Relaxed point defects in HgW7N28Si14 (P-6)

Each is one defect in a periodic cell, named by the atoms that it adds and removes. Nearby atoms may have rearranged, and its site needn't be the most stable one. Unless it was free, the lattice is the bulk crystal's, which may come from another functional.

Si in place of one N atom (Hg3N83Si43W21, charge -1), loosely relaxed in r2SCAN+rVV10:
150
Lattice="0 0 13.0496 11.4785 6.6271 0 0 13.2543 0" pbc="T T T"
W 2.191 1.892 0.039
W 4.37 3.779 0.039
W 1.639 4.727 0.016
W 6.56 5.677 0.001
W 10.931 9.468 0.001
W 5.462 11.357 0.001
W 2.734 12.31 0.017
W 4.915 14.205 0.038
W 7.099 16.093 0.017
N 2.175 6.326 1.238
N 9.842 6.309 1.244
N 4.369 8.201 1.245
N 1.633 9.149 1.234
N 3.821 11.023 1.245
N 11.46 11.057 1.245
N 1.083 11.973 1.239
N 8.743 11.995 1.244
N 10.932 13.889 1.235
N 8.217 14.832 1.239
N 10.388 16.721 1.234
N 7.671 17.678 1.245
N 0.535 1.577 1.258
N 2.735 3.464 1.314
N 4.923 5.373 1.258
N 7.109 7.258 1.251
N 9.288 9.154 1.251
N 6.557 10.092 1.251
N 6.017 12.928 1.258
N 3.282 13.889 1.315
N 5.458 15.777 1.315
Si 0.538 1.58 2.998
Si 7.678 4.433 2.978
Si 4.925 5.367 2.998
Si 2.177 6.337 2.97
Si 9.844 6.315 2.98
Si 7.11 7.258 2.988
Si 4.372 8.194 2.98
Si 1.633 9.154 2.969
Si 9.286 9.155 2.988
Si 6.556 10.09 2.988
Si 3.826 11.011 2.979
Si 11.448 11.058 2.979
Si 1.072 11.969 2.97
Si 8.735 11.993 2.98
Si 6.011 12.929 2.999
Si 10.937 13.885 2.969
Si 8.225 14.824 2.97
Si 10.382 16.717 2.969
Si 2.712 3.492 3.104
Si 3.268 13.855 3.105
Si 5.493 15.784 3.105
N 1.007 3.176 3.477
N 6.073 4.163 3.477
N 3.273 5.134 3.466
N 0.541 6.005 3.467
N 8.216 6.009 3.479
N 5.474 6.952 3.476
N 2.725 7.909 3.464
N 10.368 7.89 3.476
N 7.651 8.834 3.483
N 4.921 9.757 3.479
N 2.177 10.718 3.467
N 9.814 10.737 3.479
N 7.109 11.66 3.477
N 4.394 12.536 3.477
N 1.565 13.52 3.466
N 9.312 13.562 3.464
N 6.635 14.476 3.467
N 11.477 15.461 3.465
N 8.756 16.406 3.467
N 10.915 18.285 3.464
Si 3.824 15.459 4.568
Hg 0.048 0.029 6.501
Hg 3.829 6.575 6.503
Hg 7.609 13.28 6.502
N 11.477 15.462 9.545
N 3.825 2.208 9.591
N 1.096 3.155 9.575
N 6.009 4.097 9.575
N 3.279 5.04 9.582
N 0.546 5.993 9.555
N 8.2 5.993 9.562
N 5.466 6.935 9.573
N 2.731 7.884 9.563
N 10.388 7.893 9.573
N 7.651 8.835 9.562
N 4.916 9.78 9.562
N 2.186 10.73 9.556
N 9.837 10.731 9.561
N 7.098 11.677 9.573
N 4.368 12.625 9.576
N 1.645 13.573 9.582
N 9.287 13.571 9.563
N 6.551 14.519 9.582
N 8.742 16.409 9.555
N 10.934 18.304 9.563
Si 1.638 9.15 10.047
Si 10.931 13.884 10.046
Si 10.384 16.724 10.047
Si 0.55 1.579 10.075
Si 2.732 3.467 10.089
Si 0 4.417 10.061
Si 4.918 5.358 10.075
Si 2.184 6.306 10.061
Si 9.84 6.312 10.058
Si 7.107 7.255 10.061
Si 4.371 8.201 10.058
Si 9.291 9.153 10.061
Si 6.555 10.096 10.061
Si 3.823 11.045 10.062
Si 1.096 11.992 10.061
Si 8.741 11.992 10.058
Si 6.006 12.94 10.075
Si 3.28 13.886 10.089
Si 8.194 14.833 10.061
Si 5.461 15.778 10.089
Si 7.65 17.67 10.062
N 0.556 1.582 11.805
N 2.735 3.464 11.823
N 0.003 4.416 11.793
N 4.917 5.352 11.806
N 2.185 6.3 11.792
N 9.841 6.315 11.788
N 7.108 7.255 11.792
N 4.373 8.199 11.788
N 1.639 9.15 11.776
N 9.291 9.154 11.791
N 6.555 10.096 11.792
N 3.822 11.049 11.793
N 1.1 11.995 11.791
N 8.739 11.992 11.788
N 6.002 12.943 11.806
N 3.283 13.89 11.823
N 10.93 13.884 11.776
N 8.19 14.837 11.792
N 5.458 15.778 11.823
N 10.384 16.725 11.776
N 7.648 17.667 11.793
W 3.825 6.623 13.047
W 1.089 7.573 13.03
W 8.747 7.574 13.045
W 6.012 8.516 13.045
W 3.276 9.462 13.037
W 0.546 10.409 13.03
W 8.195 10.414 13.045
W 10.382 12.31 13.036
W 0.003 13.254 13.047
W 7.648 13.256 13.047
W 9.84 15.148 13.03
W 9.295 17.987 13.036

Si in place of one N atom (Hg3N83Si43W21, charge -3), loosely relaxed in r2SCAN+rVV10:
150
Lattice="0 0 13.0496 11.4785 6.6271 0 0 13.2543 0" pbc="T T T"
W 2.217 1.9 0.003
W 10.914 9.494 0.002
W 11.469 19.856 0.002
N 4.932 5.375 1.231
N 2.192 6.323 1.239
N 7.098 7.26 1.241
N 4.374 8.208 1.238
N 1.641 9.142 1.233
N 6.548 10.104 1.234
N 3.834 11.038 1.242
N 8.748 11.999 1.23
N 6.029 12.936 1.227
N 10.93 13.903 1.227
N 8.199 14.834 1.224
N 5.471 15.778 1.23
N 10.38 16.723 1.23
N 7.642 17.662 1.227
N 2.758 3.505 1.259
N 0.006 4.462 1.26
N 9.801 6.297 1.257
N 9.254 9.16 1.26
N 1.111 11.958 1.258
N 3.316 13.863 1.259
Si 0.547 1.582 1.719
Si 2.72 3.502 3.008
Si 0.037 4.439 3.01
Si 4.932 5.377 2.963
Si 2.189 6.312 2.978
Si 9.805 6.333 3.006
Si 7.111 7.264 2.981
Si 4.374 8.208 2.973
Si 1.643 9.143 2.967
Si 9.277 9.128 3.009
Si 6.546 10.102 2.967
Si 3.823 11.046 2.983
Si 1.124 11.992 3.006
Si 8.768 11.979 2.961
Si 6.033 12.93 2.957
Si 3.28 13.851 3.006
Si 10.933 13.912 2.959
Si 8.2 14.835 2.954
Si 5.444 15.772 2.962
Si 10.386 16.75 2.963
Si 7.634 17.66 2.96
N 9.292 13.575 3.447
N 6.563 14.518 3.447
N 5.999 4.09 3.459
N 3.322 5.092 3.465
N 8.146 5.958 3.467
N 0.541 6.065 3.47
N 5.469 6.952 3.464
N 2.738 7.89 3.464
N 7.602 8.854 3.473
N 4.915 9.781 3.473
N 2.201 10.68 3.471
N 9.849 10.73 3.47
N 7.126 11.673 3.453
N 4.432 12.6 3.47
N 3.822 15.459 3.47
N 11.473 15.484 3.459
N 8.742 16.407 3.455
N 10.929 18.313 3.455
N 1.183 3.405 3.7
N 10.136 7.841 3.691
N 1.804 13.384 3.682
Si 0.544 1.584 4.173
Hg 3.828 6.609 6.477
Hg 0.049 12.957 6.485
Hg 7.648 13.252 6.475
N 6.01 4.104 9.537
N 3.28 5.052 9.543
N 0.549 6.001 9.536
N 8.196 5.998 9.538
N 5.467 6.946 9.545
N 2.733 7.893 9.545
N 0 8.84 9.54
N 7.651 8.838 9.537
N 4.92 9.784 9.537
N 2.189 10.73 9.539
N 7.108 11.675 9.545
N 4.376 12.623 9.537
N 9.295 13.571 9.544
N 6.558 14.519 9.544
N 8.745 16.411 9.538
N 3.824 2.21 9.552
N 1.094 3.157 9.562
N 10.386 7.893 9.567
N 9.841 10.731 9.551
N 1.642 13.574 9.569
N 10.929 18.304 9.581
Si 7.652 4.422 10.04
Si 4.918 5.366 10.044
Si 2.187 6.313 10.047
Si 7.109 7.261 10.047
Si 4.373 8.208 10.044
Si 1.64 9.158 10.043
Si 6.561 10.096 10.044
Si 3.825 11.048 10.045
Si 8.75 11.99 10.049
Si 6.011 12.938 10.043
Si 10.937 13.888 10.043
Si 8.2 14.834 10.042
Si 5.461 15.781 10.048
Si 0.547 1.579 10.09
Si 2.73 3.473 10.065
Si 0.005 4.42 10.062
Si 9.837 6.316 10.063
Si 9.293 9.151 10.064
Si 1.095 11.995 10.061
Si 3.279 13.884 10.065
Si 10.386 16.73 10.05
N 0.548 1.581 11.81
N 2.738 3.505 11.781
N 0.02 4.45 11.778
N 7.647 4.418 11.766
N 4.922 5.372 11.77
N 2.191 6.318 11.774
N 9.803 6.318 11.781
N 7.102 7.263 11.774
N 4.374 8.208 11.771
N 9.262 9.144 11.78
N 1.643 9.152 11.77
N 6.555 10.097 11.77
N 3.83 11.042 11.772
N 1.123 11.974 11.781
N 8.749 11.993 11.773
N 6.018 12.936 11.768
N 3.299 13.857 11.781
N 10.936 13.893 11.768
N 8.2 14.833 11.766
N 5.465 15.78 11.772
N 10.384 16.725 11.775
W 4.378 3.795 13.032
W 1.644 4.743 13.043
W 6.56 5.684 13.026
W 3.829 6.633 13.03
W 1.097 7.577 13.027
W 8.738 7.577 13.043
W 6.01 8.522 13.031
W 3.281 9.467 13.031
W 0.551 10.41 13.032
W 8.192 10.415 13.033
W 5.467 11.36 13.027
W 2.74 12.302 13.043
W 10.391 12.318 13.031
W 7.657 13.254 13.022
W 4.928 14.195 13.031
W 9.839 15.152 13.023
W 7.104 16.094 13.021
W 9.284 17.987 13.03

Si in place of one N atom (Hg3N83Si43W21, charge -2, atomic moments summing to 0.5 μB), loosely relaxed in r2SCAN+rVV10:
150
Lattice="0 0 13.0496 11.4785 6.6271 0 0 13.2543 0" pbc="T T T"
N 4.925 5.361 1.237
N 2.188 6.311 1.242
N 7.095 7.247 1.243
N 4.371 8.195 1.242
N 1.64 9.133 1.239
N 6.547 10.089 1.239
N 3.831 11.026 1.245
N 8.746 11.985 1.237
N 6.023 12.922 1.234
N 10.929 13.89 1.235
N 8.197 14.822 1.233
N 5.465 15.766 1.237
N 10.379 16.714 1.239
N 7.638 17.652 1.236
N 2.746 3.483 1.259
N 0.003 4.438 1.26
N 9.808 6.29 1.26
N 9.262 9.143 1.261
N 1.104 11.957 1.261
N 3.302 13.855 1.26
Si 0.544 1.568 1.6
Si 2.722 3.48 3.005
Si 0.022 4.423 3.007
Si 4.923 5.36 2.968
Si 2.186 6.305 2.977
Si 9.811 6.313 3.006
Si 7.101 7.248 2.98
Si 4.371 8.195 2.976
Si 1.64 9.135 2.971
Si 9.276 9.122 3.007
Si 6.548 10.087 2.971
Si 3.825 11.03 2.982
Si 1.113 11.979 3.007
Si 8.759 11.971 2.967
Si 6.025 12.918 2.964
Si 3.279 13.846 3.007
Si 10.931 13.893 2.966
Si 8.197 14.822 2.964
Si 5.447 15.761 2.969
Si 10.383 16.732 2.971
Si 7.634 17.652 2.968
N 5.997 4.081 3.467
N 3.302 5.067 3.467
N 0.543 6.032 3.473
N 8.157 5.959 3.472
N 5.462 6.935 3.469
N 2.734 7.88 3.468
N 7.612 8.833 3.476
N 4.915 9.767 3.477
N 2.196 10.684 3.476
N 9.844 10.715 3.478
N 7.118 11.66 3.461
N 4.413 12.591 3.474
N 9.292 13.561 3.456
N 6.558 14.504 3.456
N 3.817 15.446 3.478
N 11.473 15.468 3.468
N 8.74 16.397 3.465
N 10.928 18.3 3.477
N 1.155 3.328 3.701
N 10.192 7.841 3.698
N 1.764 13.414 3.699
Si 0.543 1.568 3.829
Hg 3.82 6.612 6.498
Hg 7.656 13.252 6.499
Hg 0.51 1.571 6.551
N 6.006 4.09 9.545
N 3.279 5.043 9.545
N 0.546 5.994 9.537
N 8.189 5.982 9.538
N 2.731 7.882 9.55
N 7.644 8.824 9.537
N 4.918 9.771 9.542
N 2.188 10.716 9.537
N 4.377 12.608 9.537
N 11.476 15.458 9.545
N 8.743 16.4 9.545
N 1.094 3.155 9.566
N 5.463 6.933 9.55
N 10.372 7.876 9.568
N 9.838 10.719 9.554
N 7.107 11.663 9.552
N 1.644 13.552 9.565
N 9.292 13.56 9.553
N 6.556 14.506 9.553
N 3.821 15.451 9.555
N 10.929 18.296 9.555
Si 4.915 5.355 10.047
Si 2.184 6.302 10.047
Si 7.104 7.248 10.047
Si 4.371 8.196 10.047
Si 1.639 9.145 10.046
Si 6.557 10.084 10.046
Si 3.825 11.034 10.045
Si 6.011 12.925 10.047
Si 10.934 13.879 10.046
Si 8.197 14.823 10.048
Si 7.646 17.662 10.045
Si 0.544 1.568 10.058
Si 2.73 3.466 10.061
Si 0.002 4.414 10.057
Si 9.829 6.302 10.06
Si 9.285 9.139 10.058
Si 1.096 11.979 10.059
Si 8.748 11.978 10.053
Si 3.28 13.868 10.058
Si 5.458 15.768 10.052
Si 10.383 16.72 10.051
N 0.544 1.567 11.786
N 2.741 3.503 11.778
N 0.019 4.451 11.776
N 4.919 5.359 11.776
N 2.188 6.308 11.777
N 9.79 6.297 11.778
N 7.098 7.248 11.777
N 4.371 8.196 11.776
N 1.641 9.14 11.775
N 9.246 9.13 11.776
N 6.553 10.085 11.775
N 3.828 11.028 11.775
N 1.123 11.95 11.777
N 8.746 11.982 11.78
N 6.016 12.923 11.775
N 3.304 13.835 11.776
N 10.932 13.883 11.775
N 8.197 14.822 11.775
N 5.462 15.767 11.779
N 10.382 16.717 11.779
N 7.643 17.658 11.774
W 2.232 1.89 13.02
W 4.374 3.784 13.037
W 1.642 4.734 13.043
W 6.555 5.67 13.032
W 3.826 6.62 13.034
W 1.094 7.566 13.032
W 8.733 7.562 13.043
W 6.007 8.509 13.034
W 3.28 9.454 13.035
W 10.898 9.495 13.018
W 0.55 10.397 13.038
W 8.188 10.402 13.038
W 5.465 11.346 13.032
W 2.738 12.287 13.043
W 10.388 12.308 13.037
W 7.655 13.242 13.03
W 4.925 14.181 13.036
W 9.836 15.142 13.03
W 7.1 16.081 13.03
W 9.278 17.975 13.037
W 11.46 19.826 13.021

N in place of one Hg atom (Hg2N85Si42W21, charge -1), loosely relaxed in r2SCAN+rVV10:
150
Lattice="0 0 13.0496 11.4785 6.6271 0 0 13.2543 0" pbc="T T T"
W 2.181 1.889 0.006
W 3.821 6.625 0
W 8.746 7.57 0.001
W 6.006 8.518 -0.001
W 3.27 9.469 0.01
W 0.544 10.429 0.04
W 5.453 11.358 0.001
W 2.707 12.306 0.046
W 0.005 13.243 0.045
W 9.292 17.986 0.003
N 2.178 6.305 1.248
N 9.282 9.156 1.247
N 6.554 10.096 1.25
N 11.47 11.046 1.247
N 8.74 11.987 1.241
N 6.015 12.935 1.246
N 3.304 13.901 1.248
N 10.924 13.875 1.242
N 8.196 14.822 1.238
N 5.475 15.781 1.245
N 10.365 16.699 1.245
N 0.534 1.602 1.255
N 2.73 3.468 1.257
N 4.917 5.362 1.252
N 9.824 6.309 1.266
N 7.101 7.257 1.252
N 4.367 8.202 1.256
N 1.631 9.134 1.256
N 3.825 11.042 1.27
N 7.651 17.669 1.253
N 1.079 11.996 1.37
Si 0.535 1.617 2.991
Si 2.734 3.469 2.995
Si 4.918 5.366 2.987
Si 2.182 6.304 2.983
Si 9.837 6.29 3.01
Si 7.101 7.255 2.987
Si 4.364 8.205 2.991
Si 1.632 9.137 2.987
Si 9.288 9.143 2.981
Si 6.551 10.089 2.985
Si 3.8 11.037 3.01
Si 11.472 11.055 2.984
Si 8.742 11.981 2.973
Si 6.013 12.925 2.98
Si 3.361 13.921 2.968
Si 10.927 13.879 2.976
Si 8.187 14.815 2.971
Si 5.489 15.797 2.98
Si 10.352 16.692 2.973
Si 7.657 17.673 2.99
Si 1.057 11.998 3.378
N 1.738 13.736 3.388
N 3.872 2.244 3.482
N 1.086 3.193 3.489
N 6.021 4.115 3.482
N 3.279 5.049 3.477
N 0.54 5.999 3.477
N 8.182 5.998 3.488
N 5.46 6.943 3.477
N 2.728 7.869 3.475
N 10.378 7.889 3.466
N 7.648 8.833 3.478
N 4.921 9.777 3.487
N 2.206 10.653 3.505
N 9.833 10.726 3.473
N 7.107 11.666 3.469
N 4.385 12.619 3.48
N 9.286 13.557 3.461
N 6.554 14.507 3.464
N 11.463 15.444 3.471
N 8.714 16.378 3.473
N 10.818 18.228 3.484
N 1.251 13.007 4.736
Hg 3.823 6.632 6.519
Hg 7.655 13.256 6.508
N 1.088 3.148 9.569
N 6.009 4.102 9.561
N 3.274 5.044 9.571
N 0.544 5.991 9.557
N 8.198 5.996 9.57
N 5.46 6.943 9.574
N 2.724 7.89 9.578
N 10.38 7.886 9.572
N 7.644 8.835 9.562
N 4.908 9.783 9.572
N 2.177 10.731 9.587
N 9.834 10.726 9.556
N 7.099 11.671 9.564
N 4.365 12.619 9.572
N 1.634 13.564 9.587
N 9.29 13.567 9.561
N 6.553 14.514 9.564
N 3.821 15.457 9.569
N 11.475 15.462 9.568
N 8.744 16.409 9.564
N 10.93 18.302 9.584
Si 0.541 1.571 10.073
Si 2.727 3.464 10.064
Si 7.65 4.417 10.06
Si 4.915 5.362 10.063
Si 2.181 6.308 10.062
Si 9.838 6.31 10.075
Si 7.103 7.257 10.064
Si 4.365 8.206 10.068
Si 9.287 9.148 10.057
Si 1.632 9.154 10.078
Si 6.55 10.095 10.061
Si 3.816 11.046 10.078
Si 11.474 11.04 10.055
Si 1.087 11.991 10.09
Si 8.741 11.988 10.053
Si 6.005 12.935 10.058
Si 3.272 13.88 10.073
Si 10.93 13.883 10.054
Si 8.196 14.831 10.054
Si 5.46 15.778 10.058
Si 10.384 16.725 10.071
N 0.541 1.568 11.806
N 2.728 3.464 11.795
N 7.653 4.419 11.791
N 4.916 5.363 11.794
N 2.182 6.307 11.793
N 9.846 6.309 11.808
N 7.103 7.257 11.795
N 4.364 8.206 11.799
N 9.285 9.148 11.789
N 1.631 9.161 11.809
N 6.548 10.095 11.792
N 3.807 11.05 11.811
N 11.475 11.04 11.786
N 1.087 11.992 11.829
N 8.74 11.986 11.783
N 6.006 12.932 11.788
N 3.271 13.877 11.806
N 10.931 13.879 11.784
N 8.196 14.828 11.784
N 5.465 15.78 11.789
N 10.39 16.728 11.802
W 4.37 3.784 13.048
W 1.635 4.727 13.047
W 6.558 5.677 13.048
W 1.086 7.573 13.045
W 10.924 9.464 13.045
W 8.192 10.409 13.041
W 10.38 12.3 13.038
W 7.647 13.248 13.036
W 4.921 14.198 13.042
W 9.838 15.141 13.035
W 7.107 16.094 13.04

N in place of one W atom (Hg3N85Si42W20, charge +1), loosely relaxed in r2SCAN+rVV10:
150
Lattice="0 0 13.0496 11.4785 6.6271 0 0 13.2543 0" pbc="T T T"
W 2.085 1.912 -0.001
W 4.444 3.805 -0.001
W 1.655 4.735 -0.001
W 6.562 5.713 -0.001
W 3.816 6.642 -0.001
W 11.446 6.608 -0.001
W 1.086 7.571 -0.001
W 8.739 7.578 -0.001
W 6.006 8.532 -0.001
W 3.268 9.473 -0.001
W 10.916 9.471 -0.001
W 0.508 10.379 -0.001
W 8.207 10.396 -0.001
W 5.479 11.397 -0.001
W 2.624 12.258 -0.001
W 10.396 12.304 -0.001
W 7.625 13.184 -0.001
W 9.802 15.131 -0.001
W 7.069 16.138 -0.001
W 9.283 17.985 -0.001
N 3.228 13.887 1.137
N 2.733 3.431 1.232
N 6.557 10.101 1.247
N 3.825 11.06 1.245
N 8.77 11.965 1.25
N 8.138 14.838 1.232
N 0.511 1.575 1.253
N 0.014 4.42 1.252
N 7.652 4.443 1.252
N 4.924 5.396 1.25
N 2.184 6.312 1.254
N 9.825 6.308 1.256
N 7.105 7.275 1.257
N 4.364 8.219 1.251
N 1.629 9.145 1.256
N 9.293 9.147 1.26
N 1.043 11.953 1.256
N 6.157 12.846 1.276
N 10.923 13.882 1.252
N 5.491 15.933 1.26
N 10.359 16.705 1.256
Si 3.337 13.882 2.944
Si 0.554 1.578 2.993
Si 2.744 3.461 2.978
Si 0.009 4.419 2.992
Si 7.65 4.426 2.999
Si 4.929 5.371 2.994
Si 2.188 6.31 2.99
Si 9.84 6.309 2.993
Si 7.11 7.264 2.993
Si 4.375 8.211 2.988
Si 1.639 9.148 2.993
Si 9.3 9.151 2.998
Si 6.57 10.102 2.993
Si 3.836 11.043 2.982
Si 1.097 11.979 2.991
Si 8.754 11.983 2.994
Si 6.055 12.93 2.97
Si 10.931 13.885 2.989
Si 8.187 14.835 2.974
Si 5.487 15.803 2.96
Si 10.38 16.719 2.994
N 4.399 12.625 3.436
N 1.686 13.571 3.395
N 3.842 15.453 3.438
N 1.105 3.151 3.473
N 6.02 4.125 3.516
N 3.283 5.039 3.458
N 0.55 5.996 3.481
N 8.203 6.003 3.485
N 5.468 6.952 3.475
N 2.735 7.889 3.475
N 10.398 7.884 3.483
N 0 8.835 3.484
N 7.66 8.837 3.482
N 4.925 9.787 3.477
N 2.195 10.728 3.478
N 9.855 10.725 3.485
N 7.13 11.659 3.519
N 9.288 13.573 3.458
N 6.554 14.524 3.465
N 8.74 16.409 3.474
N 10.935 18.301 3.481
Hg 3.827 6.598 6.524
Hg 0.147 13.277 6.524
Hg 7.669 13.289 6.524
N 6.02 4.126 9.532
N 7.13 11.66 9.529
N 1.106 3.151 9.576
N 3.283 5.04 9.59
N 0.55 5.997 9.566
N 8.204 6.003 9.563
N 5.469 6.953 9.573
N 2.735 7.889 9.572
N 10.399 7.885 9.565
N 0 8.836 9.564
N 7.661 8.838 9.566
N 4.925 9.787 9.571
N 2.195 10.729 9.569
N 9.855 10.726 9.563
N 4.399 12.625 9.611
N 9.289 13.574 9.59
N 6.555 14.525 9.582
N 3.842 15.454 9.611
N 8.741 16.41 9.574
N 10.936 18.302 9.567
N 1.686 13.571 9.654
Si 7.651 4.427 10.049
Si 0.554 1.579 10.056
Si 2.744 3.462 10.071
Si 0.009 4.42 10.056
Si 4.929 5.372 10.054
Si 2.188 6.311 10.057
Si 9.84 6.31 10.055
Si 7.11 7.265 10.055
Si 4.375 8.212 10.059
Si 1.639 9.148 10.055
Si 9.3 9.152 10.05
Si 6.57 10.103 10.055
Si 3.836 11.044 10.066
Si 1.097 11.979 10.058
Si 8.754 11.984 10.053
Si 6.055 12.931 10.077
Si 3.337 13.883 10.104
Si 10.931 13.886 10.059
Si 8.188 14.835 10.074
Si 5.487 15.804 10.088
Si 10.38 16.72 10.054
N 0.511 1.575 11.795
N 2.733 3.431 11.816
N 0.014 4.42 11.796
N 7.652 4.443 11.796
N 4.924 5.396 11.798
N 2.184 6.313 11.794
N 9.825 6.309 11.792
N 7.105 7.275 11.791
N 4.364 8.219 11.797
N 1.629 9.145 11.792
N 9.293 9.147 11.788
N 6.557 10.101 11.801
N 3.825 11.06 11.802
N 1.043 11.953 11.792
N 8.77 11.966 11.798
N 6.158 12.846 11.771
N 10.923 13.882 11.796
N 8.138 14.838 11.816
N 5.492 15.933 11.788
N 10.36 16.705 11.792
N 3.231 13.887 11.912
N 4.199 13.624 13.046

N in place of one W atom (Hg3N85Si42W20, charge -1), loosely relaxed in r2SCAN+rVV10:
150
Lattice="0 0 13.0496 11.4785 6.6271 0 0 13.2543 0" pbc="T T T"
W 2.193 1.881 0
W 4.376 3.787 0
W 1.622 4.684 0
W 6.552 5.684 0
W 3.791 6.618 0
W 11.472 6.636 0
W 1.021 7.616 0
W 8.743 7.581 -0.001
W 5.975 8.492 -0.001
W 3.266 9.464 0
W 10.969 9.51 0
W 0.539 10.426 -0.001
W 8.081 10.379 0
W 5.435 11.349 -0.001
N 9.703 11.681 0.004
W 2.723 12.31 0
W 7.594 13.309 -0.001
W 4.905 14.202 0
W 9.855 15.143 0
W 7.107 16.107 0
W 9.286 17.999 0
N 8.725 11.988 1.128
N 2.138 6.303 1.236
N 9.29 9.172 1.241
N 10.957 13.968 1.237
N 8.195 14.849 1.249
N 0.551 1.574 1.251
N 2.755 3.449 1.255
N 0.131 4.307 1.28
N 7.649 4.429 1.257
N 4.911 5.367 1.253
N 9.832 6.323 1.255
N 7.101 7.256 1.255
N 4.348 8.194 1.257
N 1.638 9.175 1.258
N 6.5 10.065 1.258
N 3.811 11.044 1.26
N 1.088 12 1.257
N 5.983 12.942 1.251
N 3.28 13.88 1.261
N 5.466 15.78 1.255
N 10.38 16.749 1.257
Si 8.805 11.991 2.917
Si 10.955 13.899 2.926
Si 0.561 1.584 2.99
Si 2.74 3.461 2.993
Si 0.042 4.406 2.962
Si 4.917 5.365 2.983
Si 2.174 6.31 2.964
Si 9.842 6.317 2.986
Si 7.109 7.258 2.987
Si 4.367 8.203 2.988
Si 1.633 9.158 2.99
Si 9.302 9.157 2.969
Si 6.562 10.09 2.985
Si 3.826 11.045 2.994
Si 1.095 11.993 2.989
Si 6.024 12.942 2.977
Si 3.291 13.882 2.994
Si 8.21 14.834 2.973
Si 5.474 15.78 2.985
Si 10.392 16.727 2.987
Si 7.656 17.673 2.989
N 9.862 10.733 3.445
N 7.153 11.678 3.395
N 9.306 13.563 3.428
N 1.12 3.136 3.537
N 6.015 4.105 3.485
N 3.278 5.05 3.468
N 0.546 5.997 3.475
N 8.203 5.999 3.488
N 5.468 6.944 3.478
N 2.728 7.889 3.472
N 10.39 7.897 3.472
N 0.004 8.85 3.511
N 7.661 8.837 3.479
N 4.923 9.783 3.493
N 2.19 10.736 3.494
N 4.389 12.617 3.493
N 1.65 13.567 3.481
N 6.569 14.515 3.476
N 3.841 15.457 3.491
N 8.748 16.41 3.485
N 10.933 18.311 3.483
Hg 0 0.015 6.525
Hg 3.813 6.622 6.525
Hg 7.678 13.202 6.524
N 1.12 3.137 9.512
N 0.004 8.851 9.538
N 6.015 4.106 9.565
N 3.278 5.05 9.582
N 0.546 5.998 9.575
N 8.203 6 9.562
N 5.468 6.945 9.571
N 2.728 7.889 9.578
N 10.391 7.897 9.577
N 7.661 8.838 9.57
N 4.923 9.784 9.556
N 2.19 10.736 9.556
N 9.862 10.734 9.604
N 4.389 12.618 9.556
N 1.65 13.568 9.568
N 9.306 13.564 9.622
N 6.569 14.516 9.573
N 3.841 15.458 9.558
N 8.748 16.411 9.565
N 10.934 18.312 9.567
N 7.152 11.679 9.651
Si 0.561 1.585 10.059
Si 2.74 3.462 10.057
Si 0.042 4.406 10.088
Si 7.657 4.42 10.061
Si 4.917 5.365 10.067
Si 2.174 6.311 10.085
Si 9.842 6.317 10.063
Si 7.109 7.258 10.062
Si 4.367 8.204 10.061
Si 1.633 9.159 10.059
Si 9.302 9.158 10.08
Si 6.562 10.091 10.063
Si 3.827 11.046 10.056
Si 1.096 11.994 10.061
Si 8.804 11.992 10.131
Si 6.024 12.942 10.071
Si 3.291 13.883 10.055
Si 10.954 13.9 10.123
Si 8.21 14.835 10.076
Si 5.474 15.78 10.064
Si 10.392 16.727 10.063
N 0.551 1.574 11.798
N 2.755 3.449 11.795
N 0.132 4.307 11.769
N 7.649 4.43 11.792
N 4.911 5.367 11.797
N 2.138 6.303 11.814
N 9.832 6.323 11.795
N 7.102 7.256 11.794
N 4.348 8.194 11.792
N 1.638 9.175 11.792
N 9.29 9.173 11.808
N 6.501 10.065 11.791
N 3.811 11.044 11.79
N 1.088 12.001 11.793
N 5.982 12.942 11.798
N 3.28 13.88 11.788
N 10.957 13.968 11.812
N 8.195 14.849 11.8
N 5.466 15.78 11.795
N 10.38 16.749 11.793
N 8.721 11.988 11.919
